Relaxed point defects in Cd4ZnTe5 (R3m)

Each is one defect in a periodic cell, named by the atoms that it adds and removes. Nearby atoms may have rearranged, and its site needn't be the most stable one. Unless it was free, the lattice is the bulk crystal's, which may come from another functional.

One Te vacancy (Cd28Te34Zn7, charge +2), relaxed in r2SCAN+rVV10:
69
Lattice="-9.0854 -7.8682 0 2.2714 -11.8023 0 0 -2.6227 18.6466" pbc="T T T"
Cd -6.81 -11.788 0.008
Cd -2.265 -11.805 0.007
Cd -4.547 -7.869 0.004
Cd -2.272 -3.925 0.005
Te -6.81 -17.059 0.993
Te -4.539 -13.12 0.966
Te 0.016 -13.11 0.988
Te -6.819 -9.171 0.992
Te -2.263 -9.178 0.965
Te 0.005 -5.255 0.957
Te -4.545 -5.244 0.966
Cd -4.537 -13.111 3.749
Cd -2.231 -9.165 3.746
Cd -4.554 -5.285 3.747
Cd -0.022 -5.225 3.736
Cd -6.813 -16.985 3.779
Cd -0.055 -13.151 3.774
Cd -6.756 -9.212 3.776
Te -4.575 -18.385 4.792
Te -2.295 -14.462 4.772
Te -6.82 -14.39 4.764
Te -4.497 -10.499 4.767
Te 0.038 -10.518 4.785
Te -2.264 -6.557 4.783
Te 0.006 -2.591 4.778
Zn -3.859 -17.988 7.214
Zn -0.67 -10.104 7.208
Zn -0.015 -3.396 7.204
Zn -6.754 -14.487 7.355
Zn -2.257 -14.348 7.367
Zn -4.627 -10.51 7.362
Zn -2.245 -6.547 7.403
Te -4.457 -15.662 8.225
Te -6.793 -11.914 8.226
Te -2.387 -11.78 8.228
Te -4.444 -7.903 8.217
Te 0.017 -7.794 8.216
Te -2.34 -3.976 8.226
Cd -4.524 -7.802 11.049
Cd -4.471 -15.726 11.061
Cd -6.838 -11.87 11.061
Cd -2.314 -11.738 11.059
Cd -0.067 -7.875 11.053
Cd -2.229 -3.984 11.057
Cd -6.816 -19.666 11.756
Te -6.805 -16.956 12.026
Te -0.081 -13.154 12.019
Te -4.533 -13.115 12.037
Te -6.738 -9.234 12.014
Te -2.243 -17.035 12.072
Te -2.299 -9.163 12.07
Te 0.005 -5.278 12.072
Cd -2.278 -17.057 14.898
Cd -6.814 -17.004 14.879
Cd -4.54 -13.112 14.86
Cd -0.034 -13.131 14.871
Cd -6.78 -9.198 14.867
Cd -2.262 -9.174 14.898
Cd -0.009 -5.236 14.899
Te -4.558 -18.375 15.819
Te -6.81 -14.4 15.849
Te -2.285 -14.439 15.848
Te -4.522 -10.505 15.846
Te 0.019 -10.503 15.815
Te -2.27 -6.557 15.848
Te 0.003 -2.604 15.819
Cd -6.813 -22.287 18.627
Cd -4.554 -18.363 18.632
Cd 0.014 -10.499 18.627

One Te vacancy (Cd28Te34Zn7, charge -2), relaxed in r2SCAN+rVV10:
69
Lattice="-9.0854 -7.8682 0 2.2714 -11.8023 0 0 -2.6227 18.6466" pbc="T T T"
Te -4.828 -12.927 0.736
Te -0.046 -13.122 0.94
Te -2.277 -9.156 0.926
Te -4.638 -5.279 0.949
Te -6.841 -16.995 0.964
Te -6.865 -9.252 0.968
Te 0.018 -5.203 0.996
Cd -4.604 -13.077 3.556
Cd -2.292 -9.158 3.742
Cd -6.829 -17.028 3.768
Cd -0.028 -13.111 3.75
Cd -6.829 -9.195 3.763
Cd -4.569 -5.244 3.76
Cd -0.021 -5.244 3.787
Te -2.336 -14.401 4.738
Te -4.563 -18.371 4.797
Te -6.802 -14.402 4.792
Te -4.549 -10.513 4.783
Te -0.015 -10.479 4.794
Te -2.297 -6.551 4.819
Te -0.029 -2.618 4.816
Zn -4.543 -18.355 7.442
Zn -6.822 -14.414 7.444
Zn -2.269 -14.426 7.41
Zn -4.565 -10.503 7.444
Zn 0.008 -10.479 7.446
Zn -2.274 -6.543 7.467
Zn -0.021 -2.625 7.456
Te -6.807 -19.67 8.222
Te -4.528 -15.739 8.18
Te -2.263 -11.81 8.185
Te -4.541 -7.883 8.231
Te -6.832 -11.813 8.254
Te 0.001 -7.862 8.251
Te -2.264 -3.939 8.296
Cd -4.547 -15.726 11.02
Cd -2.245 -11.809 11.031
Cd -6.782 -19.645 11.076
Cd -6.855 -11.892 11.126
Cd -4.521 -7.898 11.094
Cd 0.062 -7.798 11.125
Cd -2.14 -4.015 11.203
Te -4.497 -13.12 12.04
Te -2.253 -17.056 12.056
Te -6.775 -17.046 12.1
Te 0.037 -13.12 12.056
Te -6.801 -9.221 12.067
Te -2.221 -9.204 12.075
Te 0.082 -5.306 12.422
Cd -2.197 -17.008 14.935
Cd -6.377 -16.15 14.917
Cd -4.908 -13.822 14.882
Cd 0.171 -12.885 14.908
Cd -6.754 -9.229 14.944
Cd -2.296 -9.439 14.952
Cd 0.442 -5.636 15.581
Te -4.617 -10.909 15.736
Te 0.337 -10.178 15.743
Te -4.558 -18.335 15.768
Te -2.159 -14.301 15.763
Te -2.272 -6.721 15.808
Te 0.01 -2.724 15.809
Cd -7.278 -14.198 17.869
Cd -4.63 -10.541 18.539
Cd -0.024 -10.41 18.532
Cd -6.813 -22.246 18.617
Cd -4.572 -18.233 18.579
Cd -2.36 -14.449 18.572
Cd -2.318 -6.623 18.623

One Te vacancy (Cd28Te34Zn7, charge +1, atomic moments summing to 0.5 μB), relaxed in r2SCAN+rVV10:
69
Lattice="-9.0854 -7.8682 0 2.2714 -11.8023 0 0 -2.6227 18.6466" pbc="T T T"
Cd -6.81 -11.785 0.005
Cd -2.269 -11.803 0.007
Cd -4.543 -7.871 0.008
Cd -2.272 -3.928 0.009
Te -6.81 -17.057 0.997
Te -4.541 -13.121 0.962
Te 0.01 -13.109 0.985
Te -6.815 -9.171 0.997
Te -2.257 -9.176 0.966
Te 0.007 -5.255 0.962
Te -4.544 -5.245 0.973
Cd -6.81 -16.974 3.801
Cd -0.052 -13.152 3.788
Cd -4.535 -13.107 3.76
Cd -6.75 -9.219 3.799
Cd -2.225 -9.177 3.761
Cd -4.546 -5.275 3.768
Cd -0.014 -5.224 3.755
Te -4.567 -18.381 4.792
Te -2.296 -14.457 4.787
Te -6.817 -14.377 4.785
Te -4.483 -10.5 4.787
Te 0.045 -10.519 4.792
Te -2.26 -6.565 4.786
Te 0.009 -2.594 4.788
Zn -3.854 -17.946 7.225
Zn -0.719 -10.078 7.206
Zn 0.013 -3.506 7.198
Zn -6.815 -14.429 7.41
Zn -2.264 -14.407 7.414
Zn -4.544 -10.51 7.414
Zn -2.279 -6.583 7.42
Te -4.536 -15.638 8.207
Te -6.735 -11.849 8.221
Te -2.309 -11.839 8.218
Te -4.481 -7.894 8.211
Te -0.022 -7.795 8.209
Te -2.332 -4.011 8.205
Cd -4.474 -15.72 11.023
Cd -6.839 -11.874 11.03
Cd -2.314 -11.737 11.029
Cd -0.08 -7.871 11.027
Cd -4.526 -7.786 11.024
Cd -2.232 -3.987 11.018
Cd -6.819 -19.66 11.752
Te -6.811 -16.945 12.019
Te -0.083 -13.158 12.016
Te -4.534 -13.111 12.035
Te -6.737 -9.232 12
Te -2.249 -17.023 12.074
Te -2.309 -9.164 12.066
Te 0.002 -5.273 12.069
Cd -4.54 -13.108 14.845
Cd -6.775 -9.202 14.842
Cd -2.279 -17.057 14.891
Cd -6.812 -17.004 14.864
Cd -0.033 -13.135 14.858
Cd -2.26 -9.174 14.885
Cd -0.009 -5.23 14.886
Te -4.559 -18.38 15.818
Te -6.809 -14.4 15.844
Te -2.286 -14.436 15.848
Te -4.521 -10.502 15.847
Te 0.022 -10.503 15.812
Te -2.268 -6.557 15.849
Te 0.007 -2.6 15.82
Cd -4.553 -18.366 18.631
Cd -9.084 -10.486 18.633
Cd 0.016 -10.497 18.626

One interstitial Te atom (Cd28Te36Zn7, charge -2), relaxed in r2SCAN+rVV10:
71
Lattice="-9.0854 -7.8682 0 2.2714 -11.8023 0 0 -2.6227 18.6466" pbc="T T T"
Cd -9.054 -7.871 0.027
Cd -4.534 -7.864 0.011
Cd -6.806 -11.809 0.078
Cd -0.019 -7.84 0.056
Te -6.812 -17.042 0.993
Te 0.014 -13.111 0.984
Te -2.274 -9.217 1
Te -4.533 -5.244 1.004
Te -4.539 -13.16 1.061
Te -6.781 -9.174 1.057
Te -0.031 -5.217 1.053
Cd -6.823 -17.029 3.822
Cd 0.048 -13.087 3.809
Cd -2.281 -9.206 3.829
Cd -4.529 -5.228 3.844
Cd -4.563 -13.192 3.913
Cd -6.723 -9.142 3.898
Cd -0.075 -5.17 3.904
Te -4.543 -18.292 4.832
Te -6.927 -14.42 4.823
Te -2.19 -14.418 4.819
Te -4.497 -10.583 4.84
Te 0.01 -10.482 4.839
Te -2.31 -6.604 4.835
Te 0.071 -2.523 4.836
Zn -4.625 -17.687 7.442
Zn -1.542 -14.606 7.408
Zn -2.842 -7.023 7.444
Zn -7.465 -14.338 7.476
Zn -4.351 -11.097 7.516
Zn 0.01 -10.477 7.509
Zn -8.63 -9.968 7.506
Te -6.822 -11.849 8.137
Te -6.65 -19.277 8.235
Te -5.187 -15.238 8.198
Te -2.018 -12.108 8.23
Te -4.769 -8.67 8.207
Te -0.416 -7.913 8.242
Te -4.501 -5.181 8.196
Te -1.454 -3.614 8.227
Cd -4.61 -15.733 10.868
Cd -6.823 -11.824 10.946
Cd -4.555 -7.93 10.87
Cd -2.228 -3.894 10.884
Cd -6.808 -19.638 11.028
Cd -2.252 -11.853 11.028
Cd -0.045 -7.882 11.04
Te -2.274 -17.057 11.912
Te -4.55 -13.129 12.035
Te -6.827 -9.207 12.032
Te -2.307 -9.224 12.047
Te -6.834 -17.024 12.077
Te 0.033 -13.122 12.079
Te 0.001 -5.26 12.051
Cd -2.279 -17.055 14.678
Cd -4.538 -13.106 14.829
Cd -6.84 -9.182 14.821
Cd -2.278 -9.184 14.834
Cd 0.018 -5.27 14.841
Cd -6.828 -17.043 14.871
Cd -0.005 -13.112 14.875
Te -4.523 -18.357 15.817
Te -2.279 -14.468 15.828
Te -4.555 -10.488 15.848
Te -2.293 -6.548 15.808
Te -6.797 -14.425 15.901
Te -0.013 -10.488 15.887
Te 0.002 -2.644 15.866
Cd -4.533 -18.368 18.625
Cd -2.294 -14.462 18.642
Cd -2.28 -6.55 18.614

One interstitial Te atom (Cd28Te36Zn7, charge -1, atomic moments summing to 0.6 μB), loosely relaxed in r2SCAN+rVV10:
71
Lattice="-9.0854 -7.8682 0 2.2714 -11.8023 0 0 -2.6227 18.6466" pbc="T T T"
Cd -6.795 -11.802 0.03
Cd -2.262 -11.799 0.005
Cd -0.009 -7.869 0.074
Te -6.784 -17.035 1.007
Te -4.521 -13.129 1.014
Te 0.045 -13.093 0.954
Te -6.766 -9.169 0.986
Te -2.272 -9.192 1.049
Te -4.516 -5.242 1.006
Te 0.001 -5.231 1.018
Cd -6.791 -17 3.828
Cd -4.518 -13.102 3.834
Cd 0.093 -13.022 3.76
Cd -6.738 -9.124 3.8
Cd -4.512 -5.192 3.833
Cd -0.043 -5.191 3.838
Cd -2.258 -9.102 3.872
Te -2.162 -14.345 4.732
Te -4.52 -18.315 4.8
Te -6.839 -14.372 4.782
Te -4.497 -10.502 4.803
Te 0.031 -10.431 4.818
Te 0.08 -2.552 4.776
Te -2.294 -6.501 4.893
Zn -1.657 -14.366 7.316
Zn -4.527 -18.399 7.445
Zn -7.261 -14.27 7.378
Zn -4.381 -10.785 7.441
Zn -8.75 -10.303 7.418
Zn 0.025 -10.384 7.465
Zn -2.74 -6.437 7.563
Te -6.805 -19.637 8.204
Te -2.69 -16.578 8.194
Te -2.077 -11.909 8.207
Te -6.707 -11.828 8.196
Te -4.655 -8.315 8.208
Te -0.36 -7.789 8.184
Te -1.717 -3.815 8.195
Te -5.707 -15.976 8.501
Cd -6.809 -19.673 11.022
Cd -6.811 -11.832 11.015
Cd -2.226 -11.837 11.027
Cd -4.544 -7.928 10.977
Cd 0.032 -7.912 10.974
Cd -2.234 -3.95 10.961
Cd -4.619 -15.772 11.089
Te -2.258 -17.084 11.991
Te -4.516 -13.131 12.024
Te -6.817 -9.212 12.038
Te -2.256 -9.21 12.024
Te 0.019 -5.298 12.033
Te 0.028 -13.16 12.054
Te -6.879 -17.117 12.186
Cd -2.243 -17.098 14.771
Cd -4.526 -13.147 14.836
Cd -6.808 -9.197 14.837
Cd -2.254 -9.206 14.824
Cd 0.031 -5.282 14.837
Cd -0.006 -13.154 14.857
Cd -6.857 -17.122 14.963
Te -4.508 -18.386 15.844
Te -2.269 -14.488 15.839
Te -4.528 -10.519 15.826
Te -2.25 -6.586 15.829
Te 0.019 -2.654 15.832
Te -6.792 -14.461 15.866
Te -0.044 -10.557 15.918
Cd -4.512 -18.36 18.643
Cd -9.034 -10.466 18.636
Cd -4.503 -10.473 18.632
Cd -2.261 -6.546 18.635

Cd in place of one Te atom (Cd29Te34Zn7, charge -2), relaxed in r2SCAN+rVV10:
70
Lattice="-9.0854 -7.8682 0 2.2714 -11.8023 0 0 -2.6227 18.6466" pbc="T T T"
Cd -6.637 -11.636 0.189
Te -6.772 -17.08 0.908
Te -2.181 -9.144 0.915
Te -4.517 -5.262 0.903
Te -4.428 -13.164 1.019
Te 0.091 -13.142 0.97
Te 0.111 -5.231 1.013
Te -6.754 -9.014 1.246
Cd -6.807 -17.035 3.712
Cd -2.257 -9.158 3.725
Cd -4.557 -5.237 3.705
Cd -4.519 -13.112 3.808
Cd 0.035 -13.117 3.768
Cd -0.028 -5.254 3.791
Cd -6.807 -9.089 4.005
Te -6.813 -14.422 4.787
Te -2.237 -14.431 4.786
Te -4.503 -10.483 4.816
Te 0.016 -10.486 4.757
Te -2.31 -6.555 4.796
Te 0.006 -2.637 4.844
Te -4.543 -18.253 4.88
Zn -6.825 -14.408 7.431
Zn -2.269 -14.41 7.423
Zn 0.004 -10.486 7.402
Zn -2.329 -6.546 7.441
Zn -4.552 -18.305 7.51
Zn -4.533 -10.482 7.453
Zn -0.013 -2.618 7.476
Te -0.029 -7.869 8.129
Te -6.815 -19.663 8.221
Te -4.536 -15.693 8.196
Te -6.805 -11.8 8.224
Te -2.248 -11.797 8.193
Te -2.298 -3.927 8.204
Te -4.566 -7.87 8.251
Cd -4.596 -15.662 11.019
Cd -2.291 -11.783 11.039
Cd -0.043 -7.889 10.958
Cd -2.394 -3.89 11.047
Cd -6.822 -19.704 11.07
Cd -6.802 -11.834 11.089
Cd -4.583 -7.886 11.108
Te -0.102 -5.242 11.881
Te -6.847 -17.039 11.957
Te -2.353 -17.044 12.063
Te -4.515 -13.093 12.105
Te -0.018 -13.093 12.092
Te -6.839 -9.213 12.119
Te -2.288 -9.185 12.093
Cd -6.819 -15.844 14.59
Cd -0.08 -6.104 14.607
Cd -2.42 -17.088 14.938
Cd -4.641 -14.025 14.951
Cd 0.317 -12.936 14.96
Cd -2.355 -9.538 14.977
Cd -6.808 -9.204 15.037
Te -4.845 -18.274 15.691
Te 0.296 -10.203 15.692
Te 0.046 -2.986 15.72
Te -1.976 -14.422 15.812
Te -4.675 -10.955 15.755
Te -2.533 -6.827 15.825
Cd -7.091 -13.623 16.325
Cd -4.517 -18.364 18.459
Cd -8.984 -10.55 18.511
Cd -4.533 -10.542 18.536
Cd 0.091 -10.428 18.484
Cd -2.191 -14.43 18.605
Cd -2.179 -6.593 18.604

Cd in place of one Te atom (Cd29Te34Zn7, charge -4), relaxed in r2SCAN+rVV10:
70
Lattice="-9.0854 -7.8682 0 2.2714 -11.8023 0 0 -2.6227 18.6466" pbc="T T T"
Cd -6.811 -11.785 0.005
Cd -2.277 -11.807 0.056
Te -4.478 -5.205 0.882
Te -6.818 -17.043 1.034
Te 0.032 -13.099 1.046
Te -6.799 -9.173 1.047
Te -2.25 -9.172 1.016
Te 0.024 -5.248 1.026
Te -4.554 -13.128 1.052
Cd -4.374 -5.164 3.707
Cd -6.785 -17.116 3.898
Cd -4.522 -13.107 3.907
Cd 0.129 -13.03 3.909
Cd -2.148 -9.218 3.878
Cd -6.844 -9.129 3.915
Cd 0.076 -5.075 3.884
Te -6.609 -6.444 4.705
Te -6.795 -14.45 4.831
Te -2.185 -14.378 4.818
Te -4.522 -10.465 4.832
Te -2.175 -6.534 4.792
Te 0.06 -10.475 5.032
Te 0.041 -2.555 5.057
Cd -6.619 -19.641 7.338
Zn -4.504 -18.315 7.516
Zn -6.759 -14.426 7.514
Zn -2.277 -14.316 7.509
Zn -4.584 -10.518 7.513
Zn -2.272 -6.571 7.469
Zn 0.255 -10.563 8.075
Zn -0.115 -2.417 8.141
Te -4.459 -15.684 8.209
Te -6.807 -11.866 8.217
Te -2.299 -11.732 8.232
Te -4.478 -7.895 8.185
Te 0.02 -7.775 8.212
Te -2.405 -4.012 8.231
Cd 1.833 -12.042 9.982
Cd -4.695 -15.828 11.025
Cd -2.32 -11.901 11.038
Cd -6.828 -11.708 11.022
Cd -4.652 -7.972 11.003
Cd 0.069 -7.894 11.024
Cd -2.387 -3.942 11.04
Te -6.874 -17.374 11.85
Te -7.087 -9.055 11.855
Te -2.358 -17.122 12.038
Te 0.004 -13.125 12.033
Te -2.29 -9.21 11.98
Te -0.031 -5.244 12
Te -4.628 -13.177 12.052
Cd -6.813 -17.019 14.609
Cd -6.797 -9.181 14.618
Cd -2.327 -17.089 14.836
Cd -0.045 -13.142 14.815
Cd -2.252 -9.215 14.785
Cd 0.014 -5.207 14.795
Cd -4.551 -13.119 14.852
Te -4.608 -18.395 15.815
Te -6.829 -14.448 15.835
Te -4.555 -10.478 15.809
Te 0.047 -10.494 15.8
Te -2.254 -6.56 15.784
Te 0.024 -2.593 15.823
Te -2.299 -14.475 15.884
Cd -4.561 -18.356 18.631
Cd -9.062 -10.476 18.638
Cd -4.531 -10.502 18.635
Cd 0.003 -10.473 18.613
Cd -2.187 -6.508 18.596

Zn in place of one Te atom (Cd28Te34Zn8, charge +2), relaxed in r2SCAN+rVV10:
70
Lattice="-9.0854 -7.8682 0 2.2714 -11.8023 0 0 -2.6227 18.6466" pbc="T T T"
Cd -4.577 -15.783 0.035
Cd -2.273 -11.738 0.04
Cd -4.498 -7.859 0.039
Cd 0.031 -7.892 0.037
Cd -2.307 -3.885 0.04
Cd 2.214 -11.811 0.056
Cd -6.819 -11.795 0.714
Te -6.818 -17.073 1.043
Te -4.473 -13.165 1.031
Te -0.038 -13.101 1.032
Te -2.25 -9.153 1.04
Te -6.81 -9.091 1.045
Te -0.081 -5.28 1.039
Te -4.547 -5.244 1
Cd -4.547 -5.242 3.822
Cd -6.824 -17.049 3.866
Cd -4.521 -13.128 3.877
Cd 0 -13.109 3.854
Cd -6.812 -9.151 3.888
Cd -2.273 -9.176 3.863
Cd -0.027 -5.257 3.884
Te -4.537 -18.337 4.822
Te -6.815 -14.424 4.813
Te -2.251 -14.44 4.822
Te -4.542 -10.5 4.81
Te -0.004 -10.495 4.817
Te -2.294 -6.562 4.827
Te 0.003 -2.624 4.807
Zn -4.539 -18.349 7.449
Zn -6.82 -14.424 7.446
Zn -2.26 -14.429 7.45
Zn -4.545 -10.491 7.444
Zn -0.006 -10.492 7.445
Zn 0 -2.61 7.44
Zn -2.28 -6.559 7.453
Te -6.812 -19.669 8.179
Te -4.53 -15.737 8.175
Te -6.813 -11.805 8.177
Te -2.268 -11.814 8.192
Te -4.542 -7.876 8.187
Te 0 -7.874 8.177
Te -2.255 -3.939 8.196
Cd -6.825 -19.73 10.973
Cd -4.471 -15.793 10.964
Cd -2.215 -11.812 10.988
Cd -6.806 -11.735 10.968
Cd -4.532 -7.868 10.981
Cd -0.065 -7.92 10.969
Cd -2.288 -3.913 10.991
Te -6.809 -17.047 11.94
Te -2.228 -17.072 12.044
Te -4.557 -13.148 11.957
Te -6.802 -9.154 12.026
Te -2.297 -9.217 12.038
Te 0.04 -5.278 11.982
Te 0.015 -13.13 12.072
Zn -6.833 -14.405 14.164
Cd -6.812 -17.176 14.72
Cd -4.367 -13.019 14.726
Cd -0.244 -5.129 14.748
Cd -2.229 -17.04 14.841
Cd -2.318 -9.265 14.829
Cd -6.826 -9.098 14.81
Cd 0.046 -13.096 14.88
Te -4.545 -18.282 15.86
Te -2.267 -14.416 15.862
Te -4.63 -10.516 15.864
Te 0.024 -10.442 15.86
Te -2.262 -6.643 15.867
Te 0.063 -2.629 15.882

Zn in place of one Te atom (Cd28Te34Zn8, charge -2), relaxed in r2SCAN+rVV10:
70
Lattice="-9.0854 -7.8682 0 2.2714 -11.8023 0 0 -2.6227 18.6466" pbc="T T T"
Te -6.799 -17.037 0.908
Te -2.19 -9.11 0.901
Te -4.526 -5.236 0.898
Te -4.447 -13.113 1.033
Te 0.072 -13.125 0.966
Te 0.147 -5.149 0.984
Te -6.768 -9.014 1.165
Cd -6.817 -17.02 3.714
Cd -2.26 -9.152 3.711
Cd -4.557 -5.236 3.7
Cd -4.522 -13.107 3.818
Cd 0.027 -13.105 3.761
Cd -0.037 -5.249 3.755
Cd -6.813 -9.111 3.932
Te -4.548 -18.274 4.84
Te -6.825 -14.411 4.788
Te -2.236 -14.431 4.784
Te -4.51 -10.471 4.806
Te 0.006 -10.478 4.764
Te -2.307 -6.55 4.79
Te 0.003 -2.635 4.825
Zn -6.827 -14.413 7.431
Zn -2.261 -14.417 7.419
Zn -4.538 -10.481 7.446
Zn -0.004 -10.488 7.412
Zn -2.324 -6.547 7.437
Zn -4.551 -18.314 7.47
Zn -0.008 -2.616 7.453
Te -0.032 -7.869 8.143
Te -6.812 -19.667 8.202
Te -4.531 -15.701 8.179
Te -6.806 -11.802 8.221
Te -2.258 -11.805 8.198
Te -4.565 -7.868 8.239
Te -2.285 -3.93 8.207
Cd -6.818 -19.746 11.048
Cd -4.564 -15.659 11.002
Cd -2.317 -11.818 11.045
Cd -0.063 -7.88 10.981
Cd -6.788 -11.861 11.083
Cd -4.578 -7.883 11.093
Cd -2.355 -3.916 11.054
Te -6.835 -17.062 11.876
Te -0.072 -5.257 11.949
Te -2.338 -17.049 12.063
Te -0.024 -13.103 12.081
Te -6.828 -9.228 12.099
Te -2.297 -9.207 12.077
Te -4.529 -13.123 12.157
Cd -6.675 -16.061 14.535
Cd -0.026 -5.859 14.752
Cd -2.408 -17.073 14.94
Cd 0.258 -12.905 14.95
Cd -2.375 -9.497 14.96
Cd -6.82 -9.243 15.006
Cd -4.735 -13.981 15.072
Te -4.807 -18.31 15.708
Te -4.674 -10.951 15.745
Te 0.276 -10.176 15.69
Te -0.007 -2.919 15.727
Te -2.034 -14.397 15.808
Te -2.507 -6.788 15.802
Zn -7.124 -14.109 16.234
Cd -4.534 -18.311 18.499
Cd -9.019 -10.505 18.517
Cd -4.541 -10.503 18.517
Cd 0.072 -10.349 18.499
Cd -2.204 -14.405 18.609
Cd -6.58 -14.189 18.637
Cd -2.183 -6.582 18.588

Zn in place of one Te atom (Cd28Te34Zn8, charge -4), relaxed in r2SCAN+rVV10:
70
Lattice="-9.0854 -7.8682 0 2.2714 -11.8023 0 0 -2.6227 18.6466" pbc="T T T"
Cd -6.808 -11.778 0.019
Cd -2.278 -11.822 0.037
Cd -4.556 -7.863 0.001
Te -4.506 -5.212 0.942
Te -6.818 -17.048 1.031
Te 0.019 -13.113 1.04
Te -2.274 -9.181 0.987
Te 0.014 -5.268 0.988
Te -4.555 -13.128 1.054
Te -6.812 -9.168 1.062
Cd -2.231 -9.209 3.845
Cd -4.511 -5.238 3.787
Cd 0.018 -5.166 3.843
Cd -6.811 -17.127 3.897
Cd -4.549 -13.12 3.918
Cd 0.085 -13.062 3.912
Cd -6.882 -9.139 3.938
Te -4.455 -18.303 4.841
Te -6.823 -14.46 4.835
Te -2.228 -14.412 4.82
Te -4.555 -10.478 4.838
Te -2.242 -6.557 4.812
Te -0.017 -10.469 4.929
Te 0.003 -2.641 4.964
Zn -6.703 -19.677 7.403
Zn -6.77 -14.403 7.534
Zn -2.276 -14.326 7.517
Zn -4.551 -10.53 7.536
Zn -2.292 -6.576 7.509
Zn -4.733 -18.406 7.738
Zn 0.366 -10.567 7.871
Zn -0.116 -2.321 7.934
Te -4.479 -15.685 8.22
Te -6.819 -11.832 8.207
Te -2.245 -11.732 8.211
Te -4.508 -7.904 8.201
Te 0.017 -7.795 8.212
Te -2.361 -3.984 8.221
Cd -6.969 -19.774 9.944
Cd -4.657 -15.78 11.034
Cd -2.227 -11.892 11.016
Cd -6.795 -11.701 11.011
Cd -4.602 -7.964 11.009
Cd 0.098 -7.885 11.023
Cd -2.337 -3.889 11.03
Te -6.828 -17.311 11.905
Te -7.011 -9.066 11.921
Te -2.311 -17.092 12.017
Te -4.563 -13.13 12.044
Te 0.136 -13.064 11.973
Te -2.249 -9.207 11.995
Te 0 -5.232 12
Cd -6.81 -16.997 14.658
Cd -0.046 -13.149 14.737
Cd -6.787 -9.192 14.676
Cd -2.317 -17.085 14.811
Cd -4.536 -13.106 14.84
Cd -2.228 -9.203 14.792
Cd 0.019 -5.201 14.793
Te -4.592 -18.385 15.823
Te -6.816 -14.419 15.848
Te -4.528 -10.474 15.83
Te 0.052 -10.516 15.797
Te -2.252 -6.553 15.793
Te 0.01 -2.591 15.827
Te -2.284 -14.47 15.867
Cd -4.56 -18.357 18.634
Cd -9.075 -10.484 18.639
Cd -0.001 -10.502 18.606
Cd -2.225 -6.528 18.608

Zn in place of one Te atom (Cd28Te34Zn8, charge +1, atomic moments summing to 0.5 μB), relaxed in r2SCAN+rVV10:
70
Lattice="-9.0854 -7.8682 0 2.2714 -11.8023 0 0 -2.6227 18.6466" pbc="T T T"
Cd -4.565 -15.789 0.007
Cd -2.234 -11.743 0.004
Cd -6.831 -11.785 0.677
Te -6.811 -17.085 1.02
Te -4.472 -13.153 0.977
Te -0.01 -13.116 1.023
Te -6.812 -9.079 1.019
Te -2.249 -9.148 1.006
Te -4.553 -5.28 0.987
Te -0.089 -5.281 1.015
Cd -6.827 -17.033 3.84
Cd -4.521 -13.118 3.827
Cd 0.01 -13.102 3.841
Cd -2.279 -9.176 3.827
Cd -4.55 -5.242 3.803
Cd -6.816 -9.135 3.861
Cd -0.041 -5.257 3.859
Te -4.545 -18.327 4.818
Te -6.815 -14.407 4.799
Te -2.258 -14.43 4.802
Te -4.551 -10.493 4.797
Te -0.006 -10.482 4.812
Te -2.302 -6.565 4.824
Te 0.009 -2.623 4.804
Zn -6.825 -14.412 7.444
Zn -2.288 -14.406 7.442
Zn -4.564 -10.468 7.442
Zn -0.007 -10.478 7.449
Zn -0.007 -2.606 7.444
Zn -4.543 -18.34 7.452
Zn -2.285 -6.533 7.46
Te -6.812 -19.657 8.181
Te -4.543 -15.726 8.168
Te -6.821 -11.796 8.189
Te -2.281 -11.789 8.171
Te -4.546 -7.856 8.201
Te -0.007 -7.858 8.183
Te -2.281 -3.91 8.183
Cd -6.825 -19.648 10.992
Cd -4.521 -15.675 10.973
Cd -6.861 -11.771 11.006
Cd -2.266 -11.753 10.98
Cd -4.558 -7.842 11.018
Cd -0.068 -7.789 10.998
Cd -2.308 -3.878 10.993
Te -6.83 -16.977 11.935
Te -2.285 -17.018 12.011
Te -4.55 -13.067 11.98
Te -0.006 -13.067 12.019
Te -6.83 -9.151 12.018
Te -2.288 -9.16 12.028
Te -0.047 -5.196 12.03
Cd -6.675 -17.187 14.69
Cd -2.225 -17.017 14.809
Cd -4.429 -13.39 14.777
Cd 0.139 -13.024 14.818
Cd -2.346 -9.322 14.828
Cd -6.784 -9.229 14.819
Cd -0.096 -5.379 14.872
Zn -6.854 -14.401 15.115
Te -4.475 -18.385 15.839
Te -2.098 -14.416 15.847
Te -4.602 -10.721 15.784
Te 0.089 -10.378 15.822
Te -2.353 -6.694 15.842
Te 0.043 -2.707 15.806
Cd 2.215 -14.434 18.603
Cd -4.501 -10.5 18.579
Cd 0.047 -10.519 18.637
Cd -2.334 -6.52 18.636
